BaCa3Sb2O (I4mm)

BaCa3Sb2O was derived from BaSr3Sb2O (I4mm; itself a constructed crystal) by replacing Sr by Ca.

HSE06: hybrid DFT (our DFT code), gave the structure
r2SCAN: meta-GGA DFT (our DFT code), relaxed for itself
MACE-MPA-0: machine-learned potential, relaxed for itself
rSCAN: meta-GGA DFT (VASP), relaxed for itself

Computing times, on virtual CPUs of a shared AMD EPYC server
Method | k-points | One run
HSE06 (our DFT code) | 6×6×6 | 68 s on 6 CPUs
r2SCAN (our DFT code) | 6×6×6 | 70 s on 1 CPU
rSCAN (VASP) | 6×6×6 | not given
DD-PBE0 (VASP) | 3×3×3 | not given
MACE-MPA-0 | n/a | under 1 s on 1 CPU
One run is the wall time to compute the 7-atom cell from scratch, at fixed geometry with those k-points, plus any analysis of its bands, orbitals and charges, which differs between methods. One run of DD-PBE0 (VASP) leaves out the run for its permittivity.

Spin-orbit coupling is left out of the properties listed below, though the crystal holds Sb.

The crystal is tetragonal, I4mm (No. 107), with a = 4.778 Å, c = 17.502 Å. Its sites are O 2a (0, 0, 0.8052); Ca 2a (0, 0, 0.6721), 4b (0, 1/2, 0.3204); Sb 2a (0, 0, 0.4511), 2a (0, 0, 0.1922); Ba 2a (0, 0, 0.9993).

At 0 K, PBEsol in our DFT code finds no imaginary vibration at the zone centre.

Property | Method and value
Band gap (eV) | HSE06 gives 1.39, r2SCAN gives 1.13, rSCAN gives 1.07
Formation energy (eV/atom) | HSE06 gives −1.755, r2SCAN gives −1.870, MACE-MPA-0 gives −1.666, rSCAN gives −1.862
Volume per atom (Å³) | HSE06 gives 28.54, r2SCAN gives 28.57, MACE-MPA-0 gives 28.65, rSCAN gives 28.60
Bulk modulus (GPa) | HSE06 gives 38, r2SCAN gives 39, MACE-MPA-0 gives 40
Harmonic-mean electron mass (m_e) | r2SCAN gives 0.224
Harmonic-mean hole mass (m_e) | r2SCAN gives 0.28
Shear modulus (GPa) | HSE06 gives 26, r2SCAN gives 26, MACE-MPA-0 gives 25

In HSE06 the gap is direct. LDA in the program VASP disagrees on the band gap, giving 0.53 eV. HLE16 in the program VASP disagrees on the harmonic-mean electron mass, giving 0.331 m_e.